Relaxed structures: Fd-3m Si(110) on Pnma YScO3(110)

5 cells of Si(110) on 2 of YScO3(110), with [001] along [001]; the film is strained by +1.5% and −0.3% in the plane and −0.1% along its normal. The learned potential PET-MAD placed the film on the substrate, for up to three pairs of terminations. DFT then relaxed up to 6 Å on each side of the interface, with the rest of the substrate held and the rest of the film rigid, and the same atoms of each slab alone.

The interface (H10O96Sc32Si120Y32), relaxed in r2SCAN+rVV10:
290
Lattice="5.4169 0 0 0 19.4818 0 0 0 56" pbc="T T F"
Y 5.351 0.507 7.004
Y 5.351 10.248 7.004
O 0.87 8.279 7.091
O 0.87 18.02 7.091
O 3.27 0.289 7.171
O 3.27 10.03 7.171
O 4.695 2.626 7.505
O 4.695 12.367 7.505
Sc 2.883 2.087 8.171
Sc 0.089 6.872 8.201
Sc 2.883 11.827 8.171
Sc 0.089 16.613 8.201
O 1.099 0.922 8.761
O 1.099 10.663 8.761
Y 2.494 8.783 8.879
Y 2.494 18.524 8.879
O 2.053 3.748 8.957
O 2.053 13.489 8.957
O 4.571 5.413 9.285
O 1.664 6.723 9.336
O 4.571 15.154 9.285
O 1.664 16.464 9.336
O 4.662 8.279 9.397
O 4.662 18.02 9.397
Y 5.416 3.352 9.489
Y 5.416 13.092 9.489
O 3.737 1.365 9.828
O 3.737 11.106 9.828
Sc 2.766 5.18 10.258
Sc 2.766 14.921 10.258
Sc 0 0.304 10.476
Sc 0 10.045 10.476
O 1.646 8.969 10.977
O 1.646 18.709 10.977
O 0.691 2.084 11.301
Y 0.113 6.918 11.262
O 0.691 11.825 11.301
Y 0.113 16.659 11.262
O 3.753 3.736 11.479
O 3.753 13.477 11.479
O 1.099 4.944 11.589
O 1.099 14.684 11.589
O 3.413 6.603 11.785
O 3.413 16.343 11.785
Y 2.809 1.744 11.85
Y 2.809 11.485 11.85
O 4.366 9.477 12.122
O 4.366 19.218 12.122
Sc 0 3.511 12.679
Sc 2.708 8.382 12.679
Sc 0 13.252 12.679
Sc 2.708 18.123 12.679
O 1.025 7.305 13.259
O 1.025 17.046 13.259
Y 2.606 5.322 13.542
Y 2.606 15.063 13.542
O 2.006 0.429 13.572
O 2.006 10.17 13.572
O 4.392 2.051 13.789
O 4.392 11.792 13.789
O 1.683 3.296 13.883
O 1.683 13.037 13.883
Y 5.314 0.025 14.131
O 4.715 4.917 14.1
Y 5.314 9.766 14.131
O 4.715 14.658 14.1
O 3.734 7.782 14.413
O 3.734 17.523 14.413
Sc 2.708 1.835 14.993
Sc 0 6.705 14.993
Sc 2.708 11.576 14.993
Sc 0 16.446 14.993
O 1.683 5.629 15.573
O 1.683 15.37 15.573
Y 0.102 3.646 15.856
O 0.702 8.494 15.886
Y 0.102 13.386 15.856
O 0.702 18.235 15.886
O 3.734 0.374 16.103
O 3.734 10.115 16.103
O 1.025 1.619 16.197
O 1.025 11.36 16.197
O 3.41 3.241 16.414
Y 2.811 8.089 16.445
O 3.41 12.982 16.414
Y 2.811 17.83 16.445
O 4.392 6.106 16.727
O 4.392 15.847 16.727
Sc 0 0.159 17.307
Sc 2.708 5.029 17.307
Sc 0 9.9 17.307
Sc 2.708 14.77 17.307
O 1.025 3.952 17.887
O 1.025 13.693 17.887
Y 2.606 1.969 18.169
O 2.006 6.817 18.2
Y 2.606 11.71 18.169
O 2.006 16.558 18.2
O 4.392 8.439 18.417
O 4.392 18.18 18.417
O 1.683 9.684 18.511
O 1.683 19.425 18.511
O 4.715 1.565 18.728
O 4.715 11.305 18.728
Y 5.314 6.413 18.759
Y 5.314 16.154 18.759
O 3.734 4.43 19.041
O 3.734 14.171 19.041
Sc 0 3.353 19.621
Sc 2.708 8.223 19.621
Sc 0 13.094 19.621
Sc 2.708 17.964 19.621
O 1.682 2.29 20.211
O 1.619 11.934 20.192
Y 0.119 0.27 20.472
O 0.716 5.137 20.535
Y 0.06 10.043 20.494
O 0.694 14.86 20.512
O 3.819 6.77 20.677
O 3.818 16.571 20.713
O 1.079 17.755 20.848
O 1.071 8.062 20.905
O 3.349 9.64 21.016
O 3.406 19.416 21.023
Y 2.837 4.799 21.087
Y 2.826 14.59 21.071
O 4.371 2.811 21.343
O 4.391 12.366 21.296
Sc 2.735 1.7 21.879
Sc 2.681 11.437 21.85
Sc 0.029 6.509 22.025
Sc 0.073 16.262 22.032
O 1.016 0.757 22.492
O 0.915 10.456 22.708
O 2.054 13.185 22.745
Y 2.722 18.017 22.74
Y 2.55 8.436 22.769
O 4.36 14.766 22.859
O 2.04 3.499 23.007
O 4.376 5.027 23.013
O 1.884 6.336 22.987
O 1.897 15.968 22.96
O 4.66 8.009 23.163
Y 5.336 12.846 23.246
O 4.803 17.75 23.249
Y 5.307 3.023 23.37
O 3.935 1.16 23.582
O 3.539 10.546 23.603
Sc 0.16 19.325 24.109
Sc 2.748 5.004 24.22
Sc 5.18 9.543 24.17
Sc 2.787 14.553 24.207
O 1.984 18.798 24.662
O 3.889 13.026 24.832
O 1.258 13.338 25.247
O 0.771 1.75 25.263
O 1.559 9.283 25.26
Y 2.574 11.426 25.33
Y 2.874 1.188 25.397
O 3.796 3.461 25.351
Si 0.806 5.451 26.472
Si 4.628 7.28 26.463
Si 4.459 15.213 26.559
Si 0.46 13.304 26.729
Si 4.64 3.72 26.802
Si 0.78 9.039 26.777
Si 4.959 11.081 26.843
Si 0.333 1.655 26.923
Si 4.715 19.022 26.879
Si 0.337 17.006 27.198
Si 2.033 13.236 28.531
Si 2.006 1.656 28.604
Si 1.927 5.535 28.57
Si 3.502 7.325 28.558
Si 2.157 9.237 28.638
Si 3.413 11.247 28.608
Si 3.278 3.642 28.68
Si 3.387 15.184 28.667
Si 2.059 17.106 28.705
Si 3.258 19.122 28.681
Si 0.623 1.585 30.53
Si 4.721 3.549 30.539
Si 0.666 5.482 30.544
Si 4.733 7.386 30.547
Si 0.683 9.321 30.508
Si 4.747 11.28 30.54
Si 0.695 13.215 30.505
Si 4.701 19.114 30.539
Si 4.752 15.157 30.558
Si 0.599 17.142 30.57
Si 2.021 1.556 32.457
Si 3.364 3.505 32.457
Si 2.021 5.453 32.457
Si 3.364 7.401 32.457
Si 2.021 9.349 32.457
Si 3.364 11.298 32.457
Si 2.021 13.245 32.457
Si 3.364 15.194 32.457
Si 2.021 17.142 32.457
Si 3.364 19.09 32.457
Si 0.655 1.557 34.376
Si 4.729 3.505 34.376
Si 0.655 5.453 34.376
Si 4.729 7.401 34.376
Si 0.655 9.35 34.376
Si 4.729 11.297 34.376
Si 0.655 13.246 34.376
Si 4.729 15.194 34.376
Si 0.655 17.142 34.376
Si 4.729 19.09 34.376
Si 2.021 1.556 36.295
Si 3.364 3.505 36.295
Si 2.021 5.453 36.295
Si 3.364 7.401 36.295
Si 2.021 9.349 36.295
Si 3.364 11.298 36.295
Si 2.021 13.245 36.295
Si 3.364 15.194 36.295
Si 2.021 17.142 36.295
Si 3.364 19.09 36.295
Si 0.655 1.557 38.214
Si 4.729 3.505 38.214
Si 0.655 5.453 38.214
Si 4.729 7.401 38.214
Si 0.655 9.35 38.214
Si 4.729 11.297 38.214
Si 0.655 13.246 38.214
Si 4.729 15.194 38.214
Si 0.655 17.142 38.214
Si 4.729 19.09 38.214
Si 2.021 1.556 40.133
Si 3.364 3.505 40.133
Si 2.021 5.453 40.133
Si 3.364 7.401 40.133
Si 2.021 9.349 40.133
Si 3.364 11.298 40.133
Si 2.021 13.245 40.133
Si 3.364 15.194 40.133
Si 2.021 17.142 40.133
Si 3.364 19.09 40.133
Si 0.655 1.557 42.052
Si 4.729 3.505 42.052
Si 0.655 5.453 42.052
Si 4.729 7.401 42.052
Si 0.655 9.35 42.052
Si 4.729 11.297 42.052
Si 0.655 13.246 42.052
Si 4.729 15.194 42.052
Si 0.655 17.142 42.052
Si 4.729 19.09 42.052
Si 2.023 1.562 43.963
Si 3.362 3.51 43.963
Si 2.023 5.458 43.963
Si 3.362 7.406 43.963
Si 2.023 9.354 43.963
Si 3.362 11.302 43.963
Si 2.023 13.251 43.963
Si 3.362 15.199 43.963
Si 2.023 17.147 43.963
Si 3.362 19.095 43.963
Si 0.653 1.565 45.873
Si 4.733 3.512 45.873
Si 0.653 5.461 45.873
Si 4.733 7.408 45.873
Si 0.653 9.357 45.873
Si 4.733 11.305 45.873
Si 0.653 13.254 45.873
Si 4.733 15.201 45.873
Si 0.653 17.15 45.873
Si 4.733 19.097 45.873
Si 2.033 1.569 47.769
Si 3.351 3.518 47.769
Si 2.033 5.465 47.769
Si 3.351 7.414 47.769
Si 2.033 9.361 47.769
Si 3.351 11.311 47.769
Si 2.033 13.258 47.769
Si 3.351 15.207 47.769
Si 2.033 17.154 47.769
Si 3.351 19.104 47.769
H 1.17 1.569 48.989
H 4.216 3.52 48.988
H 1.17 5.466 48.989
H 4.216 7.416 48.988
H 1.17 9.362 48.989
H 4.216 11.312 48.988
H 1.17 13.258 48.989
H 4.216 15.209 48.988
H 1.17 17.155 48.989
H 4.216 19.105 48.988

The strained slab of Fd-3m Si(110) alone (H10Si120), relaxed in r2SCAN+rVV10:
130
Lattice="5.4169 0 0 0 19.4818 0 0 0 35.84" pbc="T T F"
Si 4.552 3.516 6.689
Si 4.552 7.413 6.688
Si 4.552 11.309 6.687
Si 4.552 15.205 6.687
Si 4.552 19.101 6.688
Si 0.236 1.568 7.375
Si 0.236 5.465 7.375
Si 0.236 9.361 7.374
Si 0.236 13.257 7.374
Si 0.236 17.153 7.374
Si 3.358 3.514 8.739
Si 3.359 7.411 8.738
Si 3.359 11.307 8.738
Si 3.359 15.203 8.738
Si 3.359 19.099 8.738
Si 2.039 1.566 8.803
Si 2.039 5.463 8.803
Si 2.039 9.359 8.803
Si 2.04 13.255 8.802
Si 2.039 17.151 8.803
Si 0.61 1.566 10.707
Si 4.682 3.514 10.692
Si 0.61 5.463 10.707
Si 4.682 7.412 10.692
Si 0.611 9.36 10.706
Si 4.682 11.308 10.691
Si 0.611 13.255 10.706
Si 4.682 15.203 10.691
Si 0.611 17.151 10.706
Si 4.682 19.099 10.692
Si 1.987 1.565 12.623
Si 3.33 3.514 12.623
Si 1.987 5.462 12.623
Si 3.33 7.41 12.623
Si 1.987 9.358 12.623
Si 3.33 11.307 12.623
Si 1.987 13.254 12.623
Si 3.33 15.203 12.623
Si 1.987 17.151 12.623
Si 3.33 19.099 12.623
Si 0.621 1.566 14.542
Si 4.696 3.513 14.542
Si 0.621 5.462 14.542
Si 4.696 7.41 14.542
Si 0.621 9.358 14.542
Si 4.696 11.306 14.542
Si 0.621 13.255 14.542
Si 4.696 15.202 14.542
Si 0.621 17.151 14.542
Si 4.696 19.099 14.542
Si 1.987 1.565 16.461
Si 3.33 3.514 16.461
Si 1.987 5.462 16.461
Si 3.33 7.41 16.461
Si 1.987 9.358 16.461
Si 3.33 11.307 16.461
Si 1.987 13.254 16.461
Si 3.33 15.203 16.461
Si 1.987 17.151 16.461
Si 3.33 19.099 16.461
Si 0.621 1.566 18.38
Si 4.696 3.513 18.381
Si 0.621 5.462 18.38
Si 4.696 7.41 18.381
Si 0.621 9.358 18.38
Si 4.696 11.306 18.381
Si 0.621 13.255 18.38
Si 4.696 15.202 18.381
Si 0.621 17.151 18.38
Si 4.696 19.099 18.381
Si 1.987 1.565 20.299
Si 3.33 3.514 20.299
Si 1.987 5.462 20.299
Si 3.33 7.41 20.299
Si 1.987 9.358 20.299
Si 3.33 11.307 20.299
Si 1.987 13.254 20.299
Si 3.33 15.203 20.299
Si 1.987 17.151 20.299
Si 3.33 19.099 20.299
Si 0.621 1.566 22.218
Si 4.696 3.513 22.219
Si 0.621 5.462 22.218
Si 4.696 7.41 22.219
Si 0.621 9.358 22.218
Si 4.696 11.306 22.219
Si 0.621 13.255 22.218
Si 4.696 15.202 22.219
Si 0.621 17.151 22.218
Si 4.696 19.099 22.219
Si 1.989 1.57 24.129
Si 3.328 3.518 24.13
Si 1.989 5.467 24.129
Si 3.328 7.415 24.13
Si 1.989 9.363 24.129
Si 3.328 11.311 24.13
Si 1.989 13.259 24.129
Si 3.328 15.208 24.13
Si 1.989 17.156 24.129
Si 3.328 19.104 24.13
Si 0.619 1.573 26.04
Si 4.699 3.521 26.04
Si 0.619 5.47 26.04
Si 4.699 7.417 26.04
Si 0.619 9.366 26.04
Si 4.699 11.314 26.04
Si 0.619 13.263 26.04
Si 4.699 15.21 26.04
Si 0.619 17.159 26.04
Si 4.699 19.106 26.04
Si 2 1.578 27.935
Si 3.317 3.527 27.936
Si 2 5.474 27.935
Si 3.317 7.423 27.936
Si 2 9.37 27.935
Si 3.317 11.32 27.936
Si 2 13.267 27.935
Si 3.317 15.216 27.936
Si 2 17.163 27.935
Si 3.317 19.112 27.936
H 1.136 1.578 29.156
H 4.182 3.529 29.155
H 1.136 5.475 29.156
H 4.182 7.425 29.155
H 1.136 9.371 29.156
H 4.182 11.321 29.155
H 1.136 13.267 29.156
H 4.182 15.218 29.155
H 1.136 17.164 29.156
H 4.182 19.114 29.155

The interface (H10O96Sc32Si120Y32), relaxed in r2SCAN+rVV10:
290
Lattice="5.4169 0 0 0 19.4818 0 0 0 56" pbc="T T F"
O 0.704 5.636 6.922
O 0.704 15.377 6.922
Y 2.659 5.24 7.488
O 3.444 7.277 7.453
Y 2.659 14.98 7.488
O 3.444 17.018 7.453
O 3.901 3.228 7.632
O 3.901 12.969 7.632
Sc 5.254 6.801 8.171
Sc 5.254 16.542 8.171
Sc 2.573 2.067 8.451
Sc 2.573 11.808 8.451
O 1.339 0.5 8.671
O 1.339 10.241 8.671
O 1.793 3.787 9.141
O 1.793 13.528 9.141
Y 2.679 8.495 9.153
Y 2.679 18.236 9.153
O 4.268 5.472 9.405
O 4.268 15.213 9.405
O 1.553 6.61 9.506
O 1.553 16.351 9.506
Y 5.088 3.46 9.566
Y 5.088 13.2 9.566
O 4.783 8.318 9.667
O 4.783 18.059 9.667
O 3.813 1.438 9.874
O 3.813 11.179 9.874
Sc 0.12 0.326 10.43
Sc 0.12 10.066 10.43
Sc 2.597 5.182 10.604
Sc 2.597 14.923 10.604
O 1.699 8.982 11.165
O 1.699 18.723 11.165
O 0.749 2.133 11.321
O 0.749 11.874 11.321
Y 0.076 7.031 11.399
Y 0.076 16.771 11.399
O 3.719 3.709 11.61
O 3.719 13.45 11.61
O 1.009 5.007 11.84
O 1.009 14.748 11.84
O 3.377 6.596 11.948
O 3.377 16.337 11.948
Y 2.847 1.656 11.981
Y 2.847 11.397 11.981
O 4.395 9.485 12.231
O 4.395 19.226 12.231
Sc 0 3.511 12.839
Sc 2.708 8.382 12.839
Sc 0 13.252 12.839
Sc 2.708 18.123 12.839
O 1.025 7.305 13.42
O 1.025 17.046 13.42
O 2.006 0.429 13.732
Y 2.606 5.322 13.702
O 2.006 10.17 13.732
Y 2.606 15.063 13.702
O 4.392 2.051 13.949
O 4.392 11.792 13.949
O 1.683 3.296 14.043
O 1.683 13.037 14.043
Y 5.314 0.025 14.291
O 4.715 4.917 14.26
Y 5.314 9.766 14.291
O 4.715 14.658 14.26
O 3.734 7.782 14.573
O 3.734 17.523 14.573
Sc 2.708 1.835 15.153
Sc 0 6.705 15.153
Sc 2.708 11.576 15.153
Sc 0 16.446 15.153
O 1.683 5.629 15.734
O 1.683 15.37 15.734
Y 0.102 3.646 16.016
O 0.702 8.494 16.046
Y 0.102 13.386 16.016
O 0.702 18.235 16.046
O 3.734 0.374 16.263
O 3.734 10.115 16.263
O 1.025 1.619 16.357
O 1.025 11.36 16.357
O 3.41 3.241 16.574
Y 2.811 8.089 16.605
O 3.41 12.982 16.574
Y 2.811 17.83 16.605
O 4.392 6.106 16.887
O 4.392 15.847 16.887
Sc 0 0.159 17.467
Sc 2.708 5.029 17.467
Sc 0 9.9 17.467
Sc 2.708 14.77 17.467
O 1.025 3.952 18.047
O 1.025 13.693 18.047
Y 2.606 1.969 18.33
Y 2.606 11.71 18.33
O 2.006 6.817 18.36
O 2.006 16.558 18.36
O 4.392 8.439 18.577
O 4.392 18.18 18.577
O 1.683 9.684 18.671
O 1.683 19.425 18.671
O 4.715 1.565 18.888
Y 5.314 6.413 18.919
O 4.715 11.305 18.888
Y 5.314 16.154 18.919
O 3.734 4.43 19.201
O 3.734 14.171 19.201
Sc 0 3.353 19.781
Sc 2.708 8.223 19.781
Sc 0 13.094 19.781
Sc 2.708 17.964 19.781
O 1.712 2.344 20.384
O 1.674 11.96 20.366
Y 0.101 0.312 20.701
O 0.699 5.176 20.676
Y 0.137 10.096 20.688
O 0.636 14.894 20.66
O 3.69 16.491 20.794
O 3.711 6.748 20.94
O 1.039 8.029 21.032
O 0.997 17.748 21.04
Y 2.803 4.661 21.189
O 3.449 9.594 21.243
Y 2.752 14.474 21.153
O 3.396 19.371 21.208
O 4.419 2.829 21.512
O 4.421 12.493 21.459
Sc 5.411 6.535 22.065
Sc 2.784 11.45 22.133
Sc 5.258 16.287 22.074
Sc 2.784 1.647 22.168
O 1.07 0.631 22.761
O 1.226 10.223 22.84
O 1.942 13.195 22.83
O 2.067 3.486 23.008
Y 2.571 8.343 22.954
O 4.094 14.83 23.003
Y 2.382 18.033 22.99
O 4.502 5.072 23.276
O 1.673 6.34 23.341
O 1.405 15.86 23.37
O 4.476 17.642 23.474
Y 5.396 2.989 23.588
O 4.724 8.056 23.556
Y 5.286 13.008 23.558
O 3.992 1.284 23.715
O 4.075 11.155 23.707
Sc 2.803 4.814 24.374
Sc 5.325 9.812 24.366
Sc 2.538 14.485 24.363
Sc 5.279 19.439 24.481
O 1.269 18.131 24.79
Y 0.24 6.618 25.156
O 1.377 8.586 25.309
O 1.431 12.857 25.318
Y 5.32 16.498 25.259
O 3.57 6.38 25.502
O 4.365 14.294 25.461
O 1.08 4.619 25.551
Si 1.941 0.934 26.508
Si 3.487 2.807 26.554
Si 3.638 10.495 26.658
Si 3.485 18.461 26.651
Si 2.179 12.431 26.755
Si 2.358 16.282 26.795
Si 2.121 8.718 26.872
Si 3.616 14.295 27.021
Si 1.901 4.465 27.081
Si 3.058 6.558 27.107
Si 0.775 0.828 28.584
Si 4.653 2.65 28.641
Si 0.843 16.417 28.642
Si 4.823 18.37 28.596
Si 4.766 6.634 28.727
Si 0.634 8.646 28.69
Si 4.721 10.568 28.733
Si 0.809 12.395 28.696
Si 5.023 14.401 28.812
Si 0.51 4.583 28.877
Si 2.047 0.755 30.579
Si 3.389 2.675 30.616
Si 2.077 4.645 30.63
Si 3.379 6.63 30.633
Si 2.056 8.583 30.594
Si 2.128 12.469 30.629
Si 3.464 14.432 30.601
Si 2.135 16.405 30.609
Si 3.491 18.338 30.569
Si 3.413 10.52 30.652
Si 0.723 0.78 32.529
Si 4.797 2.728 32.529
Si 0.723 4.676 32.529
Si 4.797 6.624 32.529
Si 0.723 8.572 32.529
Si 4.797 10.52 32.529
Si 0.723 12.469 32.529
Si 4.797 14.417 32.529
Si 0.723 16.365 32.529
Si 4.797 18.313 32.529
Si 2.088 0.779 34.448
Si 3.431 2.728 34.448
Si 2.088 4.676 34.448
Si 3.431 6.624 34.448
Si 2.088 8.572 34.448
Si 3.431 10.521 34.448
Si 2.088 12.468 34.448
Si 3.431 14.417 34.448
Si 2.088 16.365 34.448
Si 3.431 18.313 34.448
Si 0.723 0.78 36.367
Si 4.797 2.728 36.367
Si 0.723 4.676 36.367
Si 4.797 6.624 36.367
Si 0.723 8.572 36.367
Si 4.797 10.52 36.367
Si 0.723 12.469 36.367
Si 4.797 14.417 36.367
Si 0.723 16.365 36.367
Si 4.797 18.313 36.367
Si 2.088 0.779 38.286
Si 3.431 2.728 38.286
Si 2.088 4.676 38.286
Si 3.431 6.624 38.286
Si 2.088 8.572 38.286
Si 3.431 10.521 38.286
Si 2.088 12.468 38.286
Si 3.431 14.417 38.286
Si 2.088 16.365 38.286
Si 3.431 18.313 38.286
Si 0.723 0.78 40.205
Si 4.797 2.728 40.205
Si 0.723 4.676 40.205
Si 4.797 6.624 40.205
Si 0.723 8.572 40.205
Si 4.797 10.52 40.205
Si 0.723 12.469 40.205
Si 4.797 14.417 40.205
Si 0.723 16.365 40.205
Si 4.797 18.313 40.205
Si 2.088 0.779 42.124
Si 3.431 2.728 42.124
Si 2.088 4.676 42.124
Si 3.431 6.624 42.124
Si 2.088 8.572 42.124
Si 3.431 10.521 42.124
Si 2.088 12.468 42.124
Si 3.431 14.417 42.124
Si 2.088 16.365 42.124
Si 3.431 18.313 42.124
Si 0.721 0.784 44.036
Si 4.799 2.733 44.035
Si 0.721 4.681 44.036
Si 4.799 6.629 44.035
Si 0.721 8.577 44.036
Si 4.799 10.525 44.035
Si 0.721 12.473 44.036
Si 4.799 14.422 44.035
Si 0.721 16.37 44.036
Si 4.799 18.318 44.035
Si 2.092 0.787 45.946
Si 3.428 2.736 45.945
Si 2.092 4.683 45.946
Si 3.428 6.632 45.945
Si 2.092 8.58 45.946
Si 3.428 10.528 45.945
Si 2.092 12.476 45.946
Si 3.428 14.425 45.945
Si 2.092 16.372 45.946
Si 3.428 18.321 45.945
Si 0.71 0.793 47.842
Si 4.809 2.74 47.841
Si 0.71 4.689 47.842
Si 4.809 6.636 47.841
Si 0.71 8.586 47.842
Si 4.809 10.533 47.841
Si 0.71 12.482 47.842
Si 4.809 14.429 47.841
Si 0.71 16.378 47.842
Si 4.809 18.325 47.841
H 1.575 0.794 49.061
H 3.945 2.741 49.062
H 1.575 4.691 49.061
H 3.945 6.637 49.062
H 1.575 8.587 49.061
H 3.945 10.533 49.062
H 1.575 12.483 49.061
H 3.945 14.43 49.062
H 1.575 16.38 49.061
H 3.945 18.326 49.062
